Relaxed surfaces of Rh3In5TeSi (Fmm2)

Miller indices refer to the conventional cell with roughly a = 13.1 Å, b = 13.0 Å, c = 9.2 Å. A slab's termination, or an adsorbate's site, needn't be the most stable one. Unless it was free, the lattice is the bulk crystal's, which may come from another functional.

A (010) slab with O added as an adsorbate (20 In, 1 O, 12 Rh, 4 Si and 4 Te atoms), relaxed in RPBE with the first 27 atoms held:
41
Lattice="8.2301 0 0 -2.8099 7.7355 0 0 0 27.5335" pbc="T T F"
In 6.796 3.896 6.162
In 0.92 1.368 6.93
In 4.521 6.587 6.865
Rh -1.01 6.301 7.318
Rh 6.391 1.403 7.36
In 4.14 2.931 7.57
In 1.429 5.052 7.562
Te 2.965 0.118 9.133
Rh 1.953 2.78 9.22
Rh 3.737 5.312 9.213
Si 5.973 0.049 9.274
Te -0.828 2.855 9.303
Si 6.194 5.575 9.28
In 4.152 3.053 10.927
In 1.505 4.943 10.93
Rh -0.817 6.392 11.24
In 0.941 1.245 11.319
Rh 6.318 1.408 11.313
In 4.609 6.578 11.472
In 4.17 0.087 12.485
In -1.35 3.954 12.548
In 1.898 2.71 13.562
In 3.651 5.113 13.715
Rh 0.798 5.276 13.72
Rh 4.703 2.525 13.794
In 7.025 1.075 14.103
In -1.368 6.921 14.107
Si 3.478 1.703 15.736
Te 1.869 6.709 15.707
Rh 1.035 1.458 15.755
Si 0.444 3.906 15.764
Rh 4.66 6.653 15.83
Te 5.671 3.98 15.885
In 6.905 1.148 17.503
In -1.478 6.875 17.64
Rh 4.488 2.431 17.7
Rh 0.821 5.288 17.669
In 3.602 5.248 18.094
In 1.833 2.744 18.192
O 0.56 1.062 18.601
In 4.085 0.03 18.851

A (010) slab with O added as an adsorbate (20 In, 1 O, 12 Rh, 4 Si and 4 Te atoms), relaxed in RPBE with the first 27 atoms held:
41
Lattice="8.2301 0 0 -2.8099 7.7355 0 0 0 27.5335" pbc="T T F"
In 6.796 3.896 6.162
In 0.92 1.368 6.93
In 4.521 6.587 6.865
Rh -1.01 6.301 7.318
Rh 6.391 1.403 7.36
In 4.14 2.931 7.57
In 1.429 5.052 7.562
Te 2.965 0.118 9.133
Rh 1.953 2.78 9.22
Rh 3.737 5.312 9.213
Si 5.973 0.049 9.274
Te -0.828 2.855 9.303
Si 6.194 5.575 9.28
In 4.152 3.053 10.927
In 1.505 4.943 10.93
Rh -0.817 6.392 11.24
In 0.941 1.245 11.319
Rh 6.318 1.408 11.313
In 4.609 6.578 11.472
In 4.17 0.087 12.485
In -1.35 3.954 12.548
In 1.898 2.71 13.562
In 3.651 5.113 13.715
Rh 0.798 5.276 13.72
Rh 4.703 2.525 13.794
In 7.025 1.075 14.103
In -1.368 6.921 14.107
Si 0.423 3.896 15.714
Te 1.873 6.707 15.73
Si 3.466 1.711 15.758
Rh 4.677 6.602 15.786
Rh 1.009 1.446 15.866
Te 5.723 3.996 15.901
In -1.339 6.869 17.444
In 6.859 1.053 17.559
Rh 0.791 5.238 17.635
Rh 4.449 2.531 17.71
In 3.554 5.268 18.089
In 1.727 2.732 18.206
In 4.114 0.071 18.947
O 3.438 7.199 19.04

A (010) slab with O added as an adsorbate (20 In, 1 O, 12 Rh, 4 Si and 4 Te atoms), relaxed in RPBE with the first 27 atoms held:
41
Lattice="8.2301 0 0 -2.8099 7.7355 0 0 0 27.5335" pbc="T T F"
In 6.796 3.896 6.162
In 0.92 1.368 6.93
In 4.521 6.587 6.865
Rh -1.01 6.301 7.318
Rh 6.391 1.403 7.36
In 4.14 2.931 7.57
In 1.429 5.052 7.562
Te 2.965 0.118 9.133
Rh 1.953 2.78 9.22
Rh 3.737 5.312 9.213
Si 5.973 0.049 9.274
Te -0.828 2.855 9.303
Si 6.194 5.575 9.28
In 4.152 3.053 10.927
In 1.505 4.943 10.93
Rh -0.817 6.392 11.24
In 0.941 1.245 11.319
Rh 6.318 1.408 11.313
In 4.609 6.578 11.472
In 4.17 0.087 12.485
In -1.35 3.954 12.548
In 1.898 2.71 13.562
In 3.651 5.113 13.715
Rh 0.798 5.276 13.72
Rh 4.703 2.525 13.794
In 7.025 1.075 14.103
In -1.368 6.921 14.107
Si 0.435 3.921 15.749
Te 1.854 6.771 15.732
Si 3.459 1.749 15.774
Rh 4.662 6.594 15.825
Rh 1.034 1.476 15.859
Te 5.761 3.912 15.877
In -1.314 6.814 17.383
In 6.884 1.037 17.511
Rh 4.554 2.458 17.702
Rh 0.882 5.235 17.687
In 3.564 5.038 17.861
In 1.51 2.651 18.376
In 1.336 7.563 19.18
O 3.286 1.796 19.276

A (010) slab with CO added as an adsorbate (1 C, 20 In, 1 O, 12 Rh, 4 Si and 4 Te atoms), relaxed in RPBE with the first 27 atoms held:
42
Lattice="8.2301 0 0 -2.8099 7.7355 0 0 0 27.5335" pbc="T T F"
In 6.796 3.896 6.162
In 0.92 1.368 6.93
In 4.521 6.587 6.865
Rh -1.01 6.301 7.318
Rh 6.391 1.403 7.36
In 4.14 2.931 7.57
In 1.429 5.052 7.562
Te 2.965 0.118 9.133
Rh 1.953 2.78 9.22
Rh 3.737 5.312 9.213
Si 5.973 0.049 9.274
Te -0.828 2.855 9.303
Si 6.194 5.575 9.28
In 4.152 3.053 10.927
In 1.505 4.943 10.93
Rh -0.817 6.392 11.24
In 0.941 1.245 11.319
Rh 6.318 1.408 11.313
In 4.609 6.578 11.472
In 4.17 0.087 12.485
In -1.35 3.954 12.548
In 1.898 2.71 13.562
In 3.651 5.113 13.715
Rh 0.798 5.276 13.72
Rh 4.703 2.525 13.794
In 7.025 1.075 14.103
In -1.368 6.921 14.107
Si 3.544 1.596 15.722
Si 0.274 3.891 15.735
Rh 1.022 1.466 15.817
Rh 4.669 6.606 15.783
Te 5.628 3.989 15.906
Te 1.888 6.556 15.855
In 6.954 1.135 17.37
In -1.368 6.922 17.384
Rh 4.572 2.374 17.702
In 1.974 2.868 17.942
Rh 0.702 5.274 17.93
In 3.832 5.322 18.416
In 4.181 0.034 18.956
C -0.154 4.563 19.441
O -0.7 4.155 20.39

A (010) slab with CO added as an adsorbate (1 C, 20 In, 1 O, 12 Rh, 4 Si and 4 Te atoms), relaxed in RPBE with the first 27 atoms held:
42
Lattice="8.2301 0 0 -2.8099 7.7355 0 0 0 27.5335" pbc="T T F"
In 6.796 3.896 6.162
In 0.92 1.368 6.93
In 4.521 6.587 6.865
Rh -1.01 6.301 7.318
Rh 6.391 1.403 7.36
In 4.14 2.931 7.57
In 1.429 5.052 7.562
Te 2.965 0.118 9.133
Rh 1.953 2.78 9.22
Rh 3.737 5.312 9.213
Si 5.973 0.049 9.274
Te -0.828 2.855 9.303
Si 6.194 5.575 9.28
In 4.152 3.053 10.927
In 1.505 4.943 10.93
Rh -0.817 6.392 11.24
In 0.941 1.245 11.319
Rh 6.318 1.408 11.313
In 4.609 6.578 11.472
In 4.17 0.087 12.485
In -1.35 3.954 12.548
In 1.898 2.71 13.562
In 3.651 5.113 13.715
Rh 0.798 5.276 13.72
Rh 4.703 2.525 13.794
In 7.025 1.075 14.103
In -1.368 6.921 14.107
Te 1.855 6.733 15.72
Rh 1.03 1.447 15.819
Si 3.552 1.683 15.823
Si 0.44 3.916 15.754
Rh 4.656 6.627 15.825
Te 5.642 3.973 15.916
In 6.978 1.172 17.414
In -1.338 6.838 17.403
Rh 0.872 5.263 17.667
Rh 4.655 2.474 18.019
In 1.875 2.732 18.118
In 3.626 5.293 18.136
In 1.308 7.702 18.933
C 5.34 3.023 19.713
O 5.761 3.329 20.757

A (010) slab (20 In, 12 Rh, 4 Si and 4 Te atoms), relaxed in RPBE with the first 27 atoms held:
40
Lattice="8.2301 0 0 -2.8099 7.7355 0 0 0 27.5335" pbc="T T F"
In 6.796 3.896 6.162
In 0.92 1.368 6.93
In 4.521 6.587 6.865
Rh -1.01 6.301 7.318
Rh 6.391 1.403 7.36
In 4.14 2.931 7.57
In 1.429 5.052 7.562
Te 2.965 0.118 9.133
Rh 1.953 2.78 9.22
Rh 3.737 5.312 9.213
Si 5.973 0.049 9.274
Te -0.828 2.855 9.303
Si 6.194 5.575 9.28
In 4.152 3.053 10.927
In 1.505 4.943 10.93
Rh -0.817 6.392 11.24
In 0.941 1.245 11.319
Rh 6.318 1.408 11.313
In 4.609 6.578 11.472
In 4.17 0.087 12.485
In -1.35 3.954 12.548
In 1.898 2.71 13.562
In 3.651 5.113 13.715
Rh 0.798 5.276 13.72
Rh 4.703 2.525 13.794
In 7.025 1.075 14.103
In -1.368 6.921 14.107
Te 1.877 6.722 15.728
Rh 1.027 1.44 15.818
Si 3.484 1.71 15.755
Si 0.449 3.916 15.759
Rh 4.661 6.645 15.817
Te 5.67 3.987 15.901
In 6.945 1.183 17.464
In -1.378 6.8 17.458
Rh 4.511 2.438 17.72
Rh 0.868 5.271 17.674
In 3.627 5.236 18.103
In 1.813 2.721 18.166
In 4.09 0.028 18.873

A (311) slab (20 In, 12 Rh, 4 Si and 4 Te atoms), relaxed in RPBE with the first 20 atoms held:
40
Lattice="8.1131 0 0 -0.1345 13.3471 0 0 0 22.1493" pbc="T T F"
Si 3.383 6.696 9.481
Rh 6.287 11.13 9.629
Rh 6.168 2.345 9.748
In 0.826 2.193 9.836
Rh 0.923 6.842 9.904
In 6.663 5.099 10.005
Si 0.634 11.427 9.964
In 6.621 8.392 10.114
In 2.574 0.121 11.048
In 3.881 3.38 11.011
In 5.442 0.032 11.101
In 3.914 10.188 11.099
In 1.257 5.077 12.053
In 1.132 8.469 12.105
Te 4.324 6.787 12.239
Rh 7.008 6.563 12.302
Rh 1.599 11.257 12.342
In 7.016 11.283 12.327
Te 7.073 2.438 12.411
Rh 1.644 2.274 12.576
In 6.766 3.712 7.19
In 5.219 6.867 7.231
In 3.713 1.809 8.162
In 1.593 4.751 8.175
Te 7.066 0.066 8.35
In 3.786 11.654 8.251
Te 1.609 8.977 8.522
Rh 4.326 4.625 8.625
Rh 1.489 13.148 8.57
Rh 4.235 8.87 8.795
Si 0.749 0.102 13.191
Rh 3.664 4.466 13.458
Si 5.945 4.851 13.467
Rh 3.429 9.048 13.543
Rh 6.451 0.196 13.599
In 4.16 11.72 14.006
In 4.023 1.762 14.05
In 6.204 8.677 14.06
In 1.1 9.886 14.936
In 2.911 6.651 15.048

A (311) slab (20 In, 12 Rh, 4 Si and 4 Te atoms), relaxed in RPBE with the first 22 atoms held:
40
Lattice="8.1131 0 0 -0.1345 13.3471 0 0 0 22.1493" pbc="T T F"
In 2.911 6.651 5.851
In 1.1 9.886 5.963
In 4.023 1.762 6.849
In 6.204 8.677 6.839
In 4.16 11.72 6.893
Rh 6.451 0.196 7.3
Rh 3.664 4.466 7.441
Si 5.945 4.851 7.433
Rh 3.429 9.048 7.356
Si 0.749 0.102 7.708
Rh 1.644 2.274 8.323
Te 7.073 2.438 8.488
Rh 7.008 6.563 8.598
Rh 1.599 11.257 8.557
In 7.016 11.283 8.572
Te 4.324 6.787 8.66
In 1.257 5.077 8.846
In 1.132 8.469 8.794
In 5.442 0.032 9.798
In 3.914 10.188 9.8
In 2.574 0.121 9.851
In 3.881 3.38 9.889
In 6.708 5.14 10.916
In 6.636 8.402 10.927
Si 0.658 11.311 10.937
Rh 0.888 6.856 10.951
In 0.81 2.288 11.169
Rh 6.132 2.342 11.163
Rh 6.306 11.142 11.209
Si 3.319 6.716 11.32
Rh 4.192 8.865 12.101
Rh 4.302 4.654 12.246
Rh 1.491 13.115 12.308
Te 1.572 8.975 12.395
Te 7.084 0.06 12.52
In 3.8 11.65 12.627
In 3.706 1.8 12.722
In 1.586 4.818 12.759
In 6.71 3.727 13.716
In 5.047 6.86 13.702

A (311) slab with CO added as an adsorbate (1 C, 20 In, 1 O, 12 Rh, 4 Si and 4 Te atoms), relaxed in RPBE with the first 22 atoms held:
42
Lattice="8.1131 0 0 -0.1345 13.3471 0 0 0 22.1493" pbc="T T F"
In 2.911 6.651 5.851
In 1.1 9.886 5.963
In 4.023 1.762 6.849
In 6.204 8.677 6.839
In 4.16 11.72 6.893
Rh 6.451 0.196 7.3
Rh 3.664 4.466 7.441
Si 5.945 4.851 7.433
Rh 3.429 9.048 7.356
Si 0.749 0.102 7.708
Rh 1.644 2.274 8.323
Te 7.073 2.438 8.488
Rh 7.008 6.563 8.598
Rh 1.599 11.257 8.557
In 7.016 11.283 8.572
Te 4.324 6.787 8.66
In 1.257 5.077 8.846
In 1.132 8.469 8.794
In 5.442 0.032 9.798
In 3.914 10.188 9.8
In 2.574 0.121 9.851
In 3.881 3.38 9.889
In 6.726 5.155 10.912
Rh 0.908 6.848 10.947
In 6.677 8.4 10.936
Si 0.721 11.3 10.981
Rh 6.152 2.36 11.132
In 0.846 2.283 11.168
Rh 6.368 11.153 11.21
Si 3.344 6.697 11.312
Rh 4.238 8.865 12.086
Rh 4.333 4.638 12.25
Te 1.624 8.957 12.374
Te 7.139 0.095 12.459
Rh 1.678 13.095 12.548
In 3.93 11.593 12.608
In 3.714 1.853 12.711
In 1.611 4.81 12.747
In 6.758 3.73 13.696
In 5.072 6.854 13.695
C 1.529 12.676 14.385
O 1.394 12.434 15.517

A (100) slab (20 In, 12 Rh, 4 Si and 4 Te atoms), relaxed in RPBE with the first 20 atoms held:
40
Lattice="8.1131 0 0 -2.6147 7.6802 0 0 0 26.8558" pbc="T T F"
Rh 0.804 1.123 10.54
In 3.575 1.299 10.54
In 5.323 3.699 10.54
In 0.078 3.803 10.54
In 1.787 6.231 10.54
Rh 4.483 6.262 10.54
In 6.631 0.868 12.153
In -1.315 6.557 12.153
Si 3.518 4.914 12.507
Te 1.709 2.388 12.886
Rh 4.393 2.613 12.946
Rh 1.057 5.001 12.946
In 6.755 3.77 13.91
In 1.391 7.61 13.91
Rh 6.421 1.161 14.875
Te 4.458 6.228 14.934
Rh -0.971 6.453 14.875
Si 0.769 1.074 15.313
In 4.049 2.716 15.667
In 1.267 4.708 15.667
In 6.639 3.94 7.285
In 1.59 7.555 7.285
Te 1.685 2.354 8.1
Rh 4.416 2.64 8.181
Rh 1.076 5.031 8.181
Si 3.475 4.854 8.634
In 6.608 0.956 8.965
In -1.224 6.564 8.965
Rh 1.758 2.456 17.209
In 7.123 2.472 17.204
In 0.045 7.54 17.204
In 6.131 5.198 17.308
In 2.945 7.479 17.308
Rh 3.406 4.757 17.535
Si 0.869 1.214 18.95
In 4.397 2.478 19.019
In 0.928 4.961 19.019
Rh 6.806 0.795 19.463
Rh -1.441 6.699 19.463
Te 4.212 5.883 19.946

A (100) slab (20 In, 12 Rh, 4 Si and 4 Te atoms), relaxed in RPBE with the first 26 atoms held:
40
Lattice="8.1131 0 0 -2.6147 7.6802 0 0 0 26.8558" pbc="T T F"
Te 4.212 5.883 5.66
Rh 6.806 0.795 6.143
Rh -1.441 6.699 6.143
In 4.397 2.478 6.587
In 0.928 4.961 6.587
Si 0.869 1.214 6.656
Rh 3.406 4.757 8.071
In 6.131 5.198 8.298
In 2.945 7.479 8.298
Rh 1.758 2.456 8.397
In 7.123 2.472 8.401
In 0.045 7.54 8.401
In 4.049 2.716 9.938
In 1.267 4.708 9.938
Si 0.769 1.074 10.293
Rh 6.421 1.161 10.731
Te 4.458 6.228 10.672
Rh -0.971 6.453 10.731
In 6.755 3.77 11.696
In 1.391 7.61 11.696
Te 1.709 2.388 12.72
Rh 4.393 2.613 12.66
Rh 1.057 5.001 12.66
Si 3.518 4.914 13.099
In 6.631 0.868 13.453
In -1.315 6.557 13.453
In 5.419 3.728 14.98
In 1.783 6.331 14.98
Rh 0.797 1.114 15.104
In 3.542 1.387 15.095
In 0.171 3.8 15.095
Rh 4.484 6.264 15.122
In 6.608 0.99 16.644
In -1.193 6.575 16.644
Si 3.486 4.869 16.903
Rh 4.434 2.691 17.387
Rh 1.118 5.065 17.387
Te 1.703 2.378 17.554
In 6.653 3.975 18.305
In 1.619 7.579 18.305

A (100) slab with O added as an adsorbate (20 In, 1 O, 12 Rh, 4 Si and 4 Te atoms), relaxed in RPBE with the first 28 atoms held:
41
Lattice="8.1131 0 0 -2.6147 7.6802 0 0 0 26.8558" pbc="T T F"
In 6.639 3.94 6.035
In 1.59 7.555 6.035
Te 1.685 2.354 6.85
Rh 4.416 2.64 6.931
Rh 1.076 5.031 6.931
Si 3.475 4.854 7.384
In 6.608 0.956 7.715
In -1.224 6.564 7.715
Rh 0.804 1.123 9.29
In 3.575 1.299 9.29
In 5.323 3.699 9.29
In 0.078 3.803 9.29
In 1.787 6.231 9.29
Rh 4.483 6.262 9.29
In 6.631 0.868 10.903
In -1.315 6.557 10.903
Si 3.518 4.914 11.257
Te 1.709 2.388 11.636
Rh 4.393 2.613 11.696
Rh 1.057 5.001 11.696
In 6.755 3.77 12.66
In 1.391 7.61 12.66
Rh 6.421 1.161 13.625
Rh -0.971 6.453 13.625
Te 4.458 6.228 13.684
Si 0.769 1.074 14.063
In 4.049 2.716 14.417
In 1.267 4.708 14.417
Rh 1.734 2.422 15.847
In 7.131 2.403 16.003
In 6.157 5.144 16.036
In -0.023 7.525 16.003
In 2.885 7.486 16.036
Rh 3.407 4.759 16.204
In 4.178 2.444 17.846
In 0.968 4.743 17.846
Si 0.918 1.282 17.88
Rh 6.78 0.763 18.195
Rh -1.462 6.664 18.195
Te 4.189 5.852 18.622
O 1.743 2.434 18.716

A (100) slab with O added as an adsorbate (20 In, 1 O, 12 Rh, 4 Si and 4 Te atoms), relaxed in RPBE with the first 26 atoms held:
41
Lattice="8.1131 0 0 -2.6147 7.6802 0 0 0 26.8558" pbc="T T F"
Te 4.212 5.883 5.66
Rh 6.806 0.795 6.143
Rh -1.441 6.699 6.143
In 4.397 2.478 6.587
In 0.928 4.961 6.587
Si 0.869 1.214 6.656
Rh 3.406 4.757 8.071
In 6.131 5.198 8.298
In 2.945 7.479 8.298
Rh 1.758 2.456 8.397
In 7.123 2.472 8.401
In 0.045 7.54 8.401
In 4.049 2.716 9.938
In 1.267 4.708 9.938
Si 0.769 1.074 10.293
Rh 6.421 1.161 10.731
Te 4.458 6.228 10.672
Rh -0.971 6.453 10.731
In 6.755 3.77 11.696
In 1.391 7.61 11.696
Te 1.709 2.388 12.72
Rh 4.393 2.613 12.66
Rh 1.057 5.001 12.66
Si 3.518 4.914 13.099
In 6.631 0.868 13.453
In -1.315 6.557 13.453
Rh 4.48 6.257 14.894
In 5.313 3.716 15.049
In 1.805 6.228 15.048
In 3.532 1.31 15.087
In 0.102 3.765 15.087
Rh 0.755 1.055 15.165
In 6.581 0.854 16.704
In -1.312 6.505 16.703
Si 3.554 4.964 17.195
Rh 4.423 2.648 17.431
Rh 1.08 5.04 17.431
Te 1.692 2.364 17.53
O 4.466 6.241 17.751
In 6.699 3.847 18.361
In 1.483 7.581 18.362

A (100) slab with CO added as an adsorbate (1 C, 20 In, 1 O, 12 Rh, 4 Si and 4 Te atoms), relaxed in RPBE with the first 28 atoms held:
42
Lattice="8.1131 0 0 -2.6147 7.6802 0 0 0 26.8558" pbc="T T F"
In 6.639 3.94 6.035
In 1.59 7.555 6.035
Te 1.685 2.354 6.85
Rh 4.416 2.64 6.931
Rh 1.076 5.031 6.931
Si 3.475 4.854 7.384
In 6.608 0.956 7.715
In -1.224 6.564 7.715
Rh 0.804 1.123 9.29
In 3.575 1.299 9.29
In 5.323 3.699 9.29
In 0.078 3.803 9.29
In 1.787 6.231 9.29
Rh 4.483 6.262 9.29
In 6.631 0.868 10.903
In -1.315 6.557 10.903
Si 3.518 4.914 11.257
Te 1.709 2.388 11.636
Rh 4.393 2.613 11.696
Rh 1.057 5.001 11.696
In 6.755 3.77 12.66
In 1.391 7.61 12.66
Rh 6.421 1.161 13.625
Rh -0.971 6.453 13.625
Te 4.458 6.228 13.684
Si 0.769 1.074 14.063
In 4.049 2.716 14.417
In 1.267 4.708 14.417
In 7.134 2.519 15.937
In 0.109 7.562 15.931
Rh 1.767 2.467 15.987
In 6.185 5.24 16.06
Rh 3.462 4.835 16.154
In 3.005 7.572 16.154
Si 0.882 1.23 17.705
In 4.341 2.545 17.747
In 0.999 4.977 17.734
Rh -1.38 6.739 18.226
Rh 6.817 1.041 18.437
Te 4.23 5.956 18.596
C 7.025 1.885 20.141
O 7.203 2.412 21.161
